Relaxed structures from a DFT study of Cu on Ga's site at the Ga core of the 90° Shockley partial in GaAs (F-43m)

They can include metastable forms and reference structures, such as a clean host or a free molecule. Learned potentials proposed many of the starting structures, and made any amorphous part.

The defect in the dipole's cell (As288CuGa287), relaxed in r2SCAN:
576
Lattice="19.6274 -19.6999 0.0151 21.968 19.6999 -0.0305 0 0 16.0337" pbc="T T T"
As 20.443 -16.826 0.015
Ga 22.735 -15.996 0.018
As 15.682 -13.534 0.012
As 22.629 -13.54 0.011
Ga 18.005 -12.712 0.014
As 10.981 -10.256 0.023
As 17.971 -10.253 0.008
Ga 20.291 -9.435 0.006
As 20.323 -6.977 0.003
As 27.201 -6.986 -0.004
Ga 22.639 -6.153 -0.001
Ga 29.504 -6.195 0.015
Ga 8.62 -6.101 0.018
Ga 15.704 -6.136 0
As 22.758 -3.693 -0.005
As 29.561 -3.738 0.009
As 8.554 -3.633 0.021
Ga 3.826 -2.867 0.02
Ga 18.172 -2.869 -0.003
Ga 1.126 0.417 0.027
As 35.447 2.826 0.004
As 7.652 2.896 -0.002
Ga 23.45 3.705 -0.012
Ga 37.761 3.709 -0.01
As 16.672 6.144 -0.008
As 30.597 6.104 0.03
As 23.572 6.161 -0.007
Ga 18.969 6.965 -0.011
Ga 25.903 6.978 -0.001
Ga 32.936 6.956 0
As 12.134 9.425 -0.017
As 19.011 9.42 -0.002
As 25.949 9.441 -0.002
Ga 14.432 10.211 0.021
Ga 21.31 10.254 -0.009
Ga 28.277 10.269 0.011
As 21.282 12.713 -0.011
As 28.265 12.738 -0.003
Ga 16.691 13.466 -0.012
Ga 23.586 13.54 -0.011
As 23.485 15.998 -0.019
Ga 18.854 16.799 -0.02
As 3.475 -0.416 0.09
Ga 8.079 0.445 0.104
Ga 30.58 3.619 0.083
As 14.406 12.65 0.065
Ga 31.872 -3.013 0.213
Cu 13.947 0.609 0.161
As 32.43 -0.624 0.723
Ga 11.702 0.683 1.544
As 34.725 -0.615 1.741
As 12.237 -3.609 1.877
As 28.785 -0.472 1.944
Ga 24.305 0.425 1.926
As 10.975 2.996 1.931
Ga 8.707 7.018 1.947
As 16.988 -16.818 2.013
Ga 19.294 -15.987 2.019
As 19.174 -13.536 2.014
As 26.05 -13.5 1.992
Ga 14.473 -12.748 2.018
Ga 21.48 -12.716 2.012
As 14.467 -10.267 2.011
As 21.442 -10.262 2.007
As 28.307 -10.252 1.988
Ga 30.616 -9.5 1.998
Ga 9.812 -9.4 2.032
Ga 16.803 -9.437 2.014
Ga 23.742 -9.433 2.006
As 30.606 -7.074 2.004
As 16.84 -6.97 2.016
As 23.769 -6.981 2.001
As 9.825 -6.911 2.022
Ga 19.176 -6.155 2.008
Ga 26.072 -6.172 1.997
Ga 12.175 -6.082 1.954
As 5.046 -3.665 2.03
As 19.297 -3.696 2.009
As 26.164 -3.716 1.993
Ga 35.108 -3.034 2.006
Ga 21.632 -2.862 1.995
Ga 28.467 -2.93 2.009
Ga 14.652 -2.836 1.986
As 14.942 -0.411 1.993
As 21.947 -0.413 1.973
Ga 17.304 0.398 1.959
Ga 39.282 0.43 1.973
As 4.253 2.871 2.006
As 17.647 2.85 1.971
As 24.619 2.871 1.979
Ga 34.155 3.573 2.009
Ga 19.965 3.68 1.981
Ga 26.994 3.669 1.993
Ga 6.502 3.762 1.976
Ga 13.234 3.854 1.962
As 20.104 6.14 1.992
As 27.079 6.137 1.997
As 34.1 6.072 1.996
As 13.265 6.267 2.006
Ga 29.428 6.94 2.04
Ga 15.574 6.987 1.999
Ga 22.415 6.979 1.995
As 15.582 9.423 2.02
As 22.466 9.44 1.997
As 29.458 9.427 2.015
Ga 17.871 10.241 2.003
Ga 24.782 10.27 1.999
As 17.835 12.689 2.004
As 24.767 12.733 1.995
Ga 20.12 13.523 1.994
Ga 27.088 13.572 2.003
As 20.012 15.977 1.983
Ga 22.293 16.815 1.982
As 21.971 19.272 1.988
Ga 32.892 -6.3 2.112
Ga 7.372 -2.788 2.062
Ga 4.691 0.426 2.066
As 31.704 2.773 2.136
As 32.855 -3.869 2.237
As 7.096 -0.329 2.204
Ga 31.03 0.399 2.45
As 11.779 -0.397 3.77
Ga 11.177 -2.795 3.929
As 38.084 -0.43 3.916
Ga 27.636 0.407 3.897
Ga 35.698 0.415 3.88
As 20.448 -16.827 4.021
Ga 22.739 -15.997 4.027
As 15.678 -13.547 4.017
As 22.623 -13.547 4.017
Ga 18.003 -12.722 4.016
Ga 24.912 -12.72 4.012
As 10.98 -10.268 4.029
As 17.973 -10.265 4.013
As 24.866 -10.274 4.008
Ga 27.16 -9.474 3.997
Ga 13.306 -9.4 4.01
Ga 20.292 -9.444 4.01
As 20.328 -6.987 4.005
As 27.158 -7.041 4.002
As 13.326 -6.915 3.992
Ga 29.466 -6.33 4.008
Ga 22.639 -6.155 4.003
Ga 15.683 -6.122 4.022
Ga 8.672 -6.016 4.034
As 29.459 -3.915 3.997
As 36.24 -3.767 4.03
As 15.77 -3.66 4.027
As 22.756 -3.7 3.995
As 8.694 -3.508 4.042
Ga 3.798 -2.877 4.021
Ga 18.141 -2.854 4.005
Ga 25.068 -2.875 3.991
As 3.471 -0.42 4.017
As 18.419 -0.403 4.005
As 25.335 -0.422 3.962
Ga 1.146 0.419 3.995
Ga 20.796 0.417 3.983
As 28.139 2.829 4.019
As 14.274 2.875 3.959
As 21.116 2.866 3.982
As 35.417 2.856 3.996
As 7.573 3.002 4.007
Ga 16.569 3.68 3.992
Ga 23.456 3.696 3.982
Ga 37.758 3.697 3.98
Ga 9.849 3.823 3.97
As 16.674 6.137 4.004
As 23.579 6.159 3.993
As 9.843 6.25 3.951
Ga 32.938 6.94 4.01
Ga 12.134 7.034 4.008
Ga 18.972 6.958 3.999
Ga 25.912 6.983 3.997
As 19.009 9.412 4.002
As 12.126 9.458 4.01
As 25.963 9.453 3.999
Ga 14.44 10.196 4.034
Ga 21.306 10.249 4.002
Ga 28.295 10.295 4.011
As 21.275 12.706 3.998
As 28.305 12.779 4.003
Ga 16.691 13.482 4.016
Ga 23.577 13.532 3.996
As 23.467 15.987 3.988
Ga 18.856 16.817 3.98
Ga 14.076 0.399 4.096
Ga 30.563 3.61 4.13
As 30.591 6.096 4.072
As 14.424 12.626 4.075
Ga 31.668 -3.04 4.24
Ga 8.073 0.615 4.316
As 31.151 -0.636 4.768
Ga 10.29 0.616 5.384
As 28.845 -0.618 5.756
As 34.782 -0.479 5.929
Ga 39.262 0.418 5.93
As 10.944 2.934 5.929
As 16.964 -16.828 6.018
Ga 19.278 -16.001 6.023
As 19.164 -13.546 6.023
As 26.043 -13.501 6.032
Ga 14.511 -12.708 6.022
Ga 21.472 -12.726 6.022
As 21.433 -10.271 6.017
As 28.306 -10.251 6.004
As 14.487 -10.243 6.01
Ga 30.608 -9.474 6.03
Ga 9.816 -9.401 6.033
Ga 16.82 -9.432 6.017
Ga 23.733 -9.444 6.01
As 16.857 -6.975 6.01
As 23.755 -6.994 6.009
As 30.602 -7.045 6.037
As 9.829 -6.911 6.035
Ga 19.187 -6.154 6.006
Ga 26.058 -6.199 6.006
Ga 12.177 -6.067 6.016
As 26.124 -3.753 6.005
As 5.002 -3.704 6.021
As 19.31 -3.697 5.994
As 12.231 -3.58 6.019
Ga 28.422 -3.022 5.981
Ga 21.642 -2.863 5.997
Ga 35.082 -2.943 6.017
Ga 7.307 -2.817 6.027
As 21.945 -0.413 5.98
Ga 24.273 0.438 5.976
As 4.234 2.874 6.023
As 17.685 2.861 6.002
As 24.599 2.881 5.995
Ga 13.235 3.724 5.974
Ga 20 3.684 5.995
Ga 26.959 3.697 5.994
Ga 34.235 3.688 6.039
Ga 6.495 3.759 6.034
As 20.115 6.144 6.003
As 34.154 6.149 6.013
As 13.254 6.172 5.99
As 27.067 6.157 6.009
Ga 8.704 7.012 5.972
Ga 15.554 6.961 6.012
Ga 22.425 6.973 6
Ga 29.412 6.969 6.048
As 15.574 9.403 6.035
As 22.466 9.432 6.004
As 29.453 9.445 6.023
Ga 17.869 10.221 6.007
Ga 24.78 10.254 6.004
As 17.842 12.668 6.007
As 24.752 12.714 6
Ga 20.12 13.529 6
Ga 27.067 13.542 6.001
As 20.012 15.987 5.989
Ga 22.296 16.825 5.991
As 21.991 19.285 5.968
Ga 32.9 -6.288 6.089
Ga 14.646 -2.795 6.055
As 6.753 -0.406 6.114
Ga 4.475 0.411 6.069
Ga 17.322 0.413 6.06
As 32.868 -3.853 6.17
As 14.941 -0.345 6.224
As 31.905 2.824 6.151
Ga 32.552 0.443 6.457
As 10.196 -0.394 7.667
Ga 10.82 -2.785 7.925
As 25.486 -0.417 7.921
Ga 27.882 0.421 7.889
Ga 35.938 0.39 7.885
Ga 9.869 3.779 7.943
As 20.433 -16.829 8.032
Ga 22.723 -15.998 8.034
As 15.683 -13.537 8.03
As 22.624 -13.541 8.028
Ga 18.007 -12.717 8.031
Ga 24.904 -12.678 8.022
As 10.98 -10.257 8.041
As 17.974 -10.259 8.025
As 24.877 -10.234 8.017
Ga 13.316 -9.423 8.018
Ga 20.292 -9.437 8.021
Ga 27.178 -9.428 8.005
As 13.359 -6.952 7.996
As 20.326 -6.979 8.016
As 27.199 -6.981 8.013
Ga 22.641 -6.151 8.013
Ga 29.502 -6.191 8.031
Ga 8.598 -6.122 8.039
Ga 15.709 -6.149 8.016
As 36.233 -3.793 8.004
As 8.508 -3.665 8.041
As 15.836 -3.694 8.008
As 22.76 -3.69 8.005
As 29.56 -3.734 8.025
Ga 3.815 -2.869 8.038
Ga 18.193 -2.874 8.008
Ga 25.077 -2.86 8.002
As 18.539 -0.43 7.998
As 38.239 -0.436 7.972
Ga 1.115 0.413 8.048
Ga 20.852 0.42 7.987
As 35.448 2.825 8.022
As 7.63 2.877 8.009
As 21.133 2.87 8.003
As 28.173 2.859 7.977
As 14.358 3.006 8.007
Ga 23.461 3.707 8.003
Ga 37.762 3.707 8.008
Ga 16.641 3.751 8.01
As 30.596 6.104 8.046
As 9.838 6.212 7.966
As 16.708 6.187 8.016
As 23.575 6.162 8.01
Ga 12.137 6.986 7.992
Ga 19 6.991 8.01
Ga 25.904 6.975 8.016
Ga 32.936 6.955 8.017
As 12.132 9.417 8.001
As 19.022 9.438 8.016
As 25.944 9.436 8.015
Ga 14.429 10.208 8.039
Ga 21.319 10.264 8.008
Ga 28.27 10.258 8.029
As 21.283 12.719 8.007
As 28.248 12.722 8.014
Ga 16.691 13.465 8.005
Ga 23.586 13.542 8.006
As 23.478 15.997 7.998
Ga 18.856 16.799 7.998
As 3.456 -0.418 8.111
Ga 7.909 0.395 8.097
Ga 30.578 3.619 8.099
As 14.405 12.647 8.082
Ga 31.872 -3.012 8.229
Ga 13.889 0.624 8.29
As 32.43 -0.623 8.74
Ga 11.652 0.614 9.331
As 34.726 -0.615 9.759
As 12.251 -3.571 9.875
Ga 24.321 0.427 9.94
As 10.971 2.936 9.92
As 16.989 -16.819 10.034
Ga 19.295 -15.989 10.04
As 19.175 -13.537 10.034
As 26.045 -13.508 10.009
Ga 14.473 -12.749 10.035
Ga 21.48 -12.717 10.032
As 14.469 -10.269 10.028
As 21.441 -10.261 10.025
As 28.303 -10.247 10.003
Ga 30.611 -9.496 10.01
Ga 9.818 -9.392 10.049
Ga 16.806 -9.442 10.03
Ga 23.741 -9.431 10.024
As 30.604 -7.07 10.019
As 16.847 -6.977 10.031
As 23.767 -6.978 10.019
As 9.834 -6.901 10.036
Ga 19.182 -6.158 10.022
Ga 26.07 -6.169 10.015
Ga 12.184 -6.054 9.964
As 5.032 -3.672 10.048
As 19.311 -3.699 10.022
As 26.161 -3.711 10.01
Ga 35.108 -3.034 10.024
Ga 21.644 -2.859 10.009
Ga 28.464 -2.926 10.025
Ga 14.698 -2.811 9.992
As 28.778 -0.469 9.959
As 21.973 -0.411 9.987
Ga 17.507 0.408 10.026
Ga 39.288 0.43 9.998
As 4.239 2.868 10.022
As 17.712 2.867 10.013
As 24.625 2.875 10
Ga 34.154 3.572 10.026
Ga 6.491 3.75 9.984
Ga 20.012 3.697 10.013
Ga 26.998 3.671 10.011
Ga 13.214 3.824 9.988
As 27.082 6.14 10.015
As 34.1 6.072 10.013
As 13.268 6.244 10.014
As 20.123 6.153 10.014
Ga 8.697 7.023 9.96
Ga 15.574 6.986 10.022
Ga 22.43 6.987 10.015
As 15.581 9.423 10.038
As 22.471 9.445 10.015
As 29.462 9.43 10.032
Ga 17.871 10.242 10.021
Ga 24.785 10.271 10.018
As 17.835 12.69 10.022
As 24.764 12.732 10.014
Ga 20.12 13.525 10.013
Ga 27.083 13.567 10.022
As 20.013 15.979 10.003
Ga 22.294 16.817 10.003
As 21.981 19.274 10.021
Ga 32.891 -6.299 10.128
Ga 7.353 -2.797 10.089
As 15.221 -0.401 10.057
Ga 4.662 0.421 10.099
Ga 29.431 6.943 10.058
As 7.044 -0.344 10.245
As 31.702 2.773 10.153
As 32.855 -3.868 10.254
Ga 31.025 0.4 10.465
As 11.801 -0.369 11.643
Ga 11.207 -2.75 11.938
As 38.083 -0.43 11.936
Ga 27.635 0.408 11.918
Ga 35.698 0.416 11.897
Ga 9.844 3.823 11.93
As 20.452 -16.827 12.044
Ga 22.743 -15.998 12.048
As 15.679 -13.546 12.035
As 22.625 -13.547 12.037
Ga 18.003 -12.721 12.035
Ga 24.914 -12.721 12.029
As 10.982 -10.264 12.045
As 17.974 -10.264 12.032
As 24.866 -10.274 12.025
Ga 27.16 -9.473 12.014
Ga 13.307 -9.391 12.023
Ga 20.292 -9.442 12.029
As 20.327 -6.985 12.025
As 27.156 -7.039 12.019
As 13.331 -6.905 12
Ga 29.465 -6.328 12.024
Ga 22.639 -6.152 12.021
Ga 15.689 -6.117 12.029
Ga 8.681 -6.005 12.047
As 29.457 -3.913 12.013
As 36.24 -3.766 12.047
As 15.791 -3.657 12.033
As 22.755 -3.696 12.016
Ga 3.803 -2.876 12.045
Ga 18.166 -2.855 12.02
Ga 25.068 -2.872 12.012
As 25.335 -0.418 11.987
Ga 1.161 0.42 12.035
Ga 20.87 0.418 12.024
As 28.139 2.831 12.039
As 14.28 2.869 11.969
As 21.138 2.871 12.018
As 35.417 2.857 12.014
As 7.576 2.988 12.01
Ga 16.571 3.68 12.012
Ga 23.47 3.702 12.009
Ga 37.758 3.697 11.998
As 16.677 6.138 12.022
As 23.587 6.164 12.015
As 9.842 6.251 11.953
Ga 32.938 6.943 12.027
Ga 12.131 7.039 12.005
Ga 18.974 6.96 12.017
Ga 25.918 6.988 12.017
As 19.011 9.414 12.02
As 12.125 9.463 12.017
As 25.968 9.458 12.018
Ga 14.438 10.199 12.049
Ga 21.308 10.251 12.02
Ga 28.3 10.3 12.028
As 21.277 12.708 12.017
As 28.312 12.785 12.018
Ga 16.691 13.483 12.033
Ga 23.58 13.535 12.016
As 23.47 15.99 12.009
Ga 18.857 16.818 11.999
As 8.714 -3.498 12.05
As 3.493 -0.417 12.075
As 18.534 -0.414 12.063
Ga 14.107 0.382 12.067
Ga 30.563 3.612 12.148
As 30.592 6.098 12.09
As 14.424 12.628 12.092
Ga 31.667 -3.04 12.257
Ga 8.11 0.604 12.323
As 31.148 -0.636 12.784
Ga 10.378 0.642 13.313
As 28.844 -0.619 13.776
As 34.778 -0.479 13.944
Ga 39.26 0.42 13.95
As 10.939 2.966 13.903
As 16.966 -16.826 14.037
Ga 19.281 -15.999 14.043
As 19.165 -13.544 14.042
As 26.053 -13.501 14.047
Ga 14.51 -12.704 14.038
Ga 21.473 -12.725 14.041
As 21.433 -10.269 14.036
As 28.31 -10.253 14.018
As 14.486 -10.238 14.025
Ga 30.61 -9.474 14.043
Ga 9.819 -9.393 14.049
Ga 16.818 -9.425 14.033
Ga 23.734 -9.443 14.027
As 16.854 -6.967 14.026
As 23.754 -6.993 14.027
As 9.839 -6.901 14.046
Ga 19.186 -6.152 14.027
Ga 26.058 -6.2 14.025
Ga 12.187 -6.051 14.024
As 26.123 -3.754 14.024
As 5.024 -3.692 14.039
As 19.308 -3.697 14.023
As 12.264 -3.568 14.018
Ga 28.422 -3.023 13.999
Ga 21.642 -2.864 14.022
Ga 35.081 -2.943 14.034
Ga 7.339 -2.816 14.041
As 21.963 -0.416 14.034
Ga 17.304 0.392 14.041
Ga 24.284 0.438 14.013
As 17.663 2.847 14.025
As 4.254 2.876 14.043
As 24.605 2.882 14.022
Ga 19.977 3.68 14.017
Ga 26.963 3.699 14.016
Ga 6.515 3.759 14.04
Ga 13.226 3.753 13.968
As 20.11 6.141 14.021
As 13.248 6.195 13.988
As 27.07 6.16 14.029
As 34.154 6.151 14.029
Ga 8.714 7.009 13.982
Ga 15.549 6.966 14.025
Ga 22.422 6.974 14.018
As 15.575 9.407 14.049
As 22.467 9.433 14.021
As 29.457 9.451 14.04
Ga 17.868 10.222 14.024
Ga 24.783 10.259 14.021
As 17.843 12.669 14.025
As 24.76 12.719 14.018
Ga 20.121 13.529 14.019
Ga 27.079 13.551 14.018
As 20.013 15.988 14.007
Ga 22.298 16.825 14.011
As 21.989 19.284 13.992
As 30.603 -7.045 14.051
Ga 32.899 -6.287 14.106
Ga 14.678 -2.749 14.051
Ga 4.548 0.419 14.114
Ga 34.234 3.69 14.056
Ga 29.415 6.973 14.066
As 32.867 -3.853 14.186
As 6.859 -0.394 14.181
As 14.934 -0.318 14.22
As 31.905 2.825 14.167
Ga 32.549 0.444 14.473
As 10.487 -0.328 15.686
Ga 10.892 -2.773 15.944
Ga 27.887 0.419 15.912
Ga 35.933 0.391 15.899
Ga 9.888 3.788 15.938
Ga 24.91 -12.678 16.036
As 24.88 -10.235 16.033
Ga 13.315 -9.419 16.033
Ga 27.183 -9.433 16.021
As 13.356 -6.949 16.01
As 36.231 -3.792 16.02
As 15.816 -3.684 16.028
Ga 25.076 -2.863 16.023
As 18.48 -0.425 16.022
As 25.493 -0.42 15.951
As 38.231 -0.436 15.985
Ga 20.808 0.416 16.017
As 14.21 2.925 16.001
As 21.116 2.865 16.02
As 28.176 2.858 15.997
Ga 16.512 3.69 16.006
As 9.852 6.219 15.983
Ga 12.147 6.996 16.003
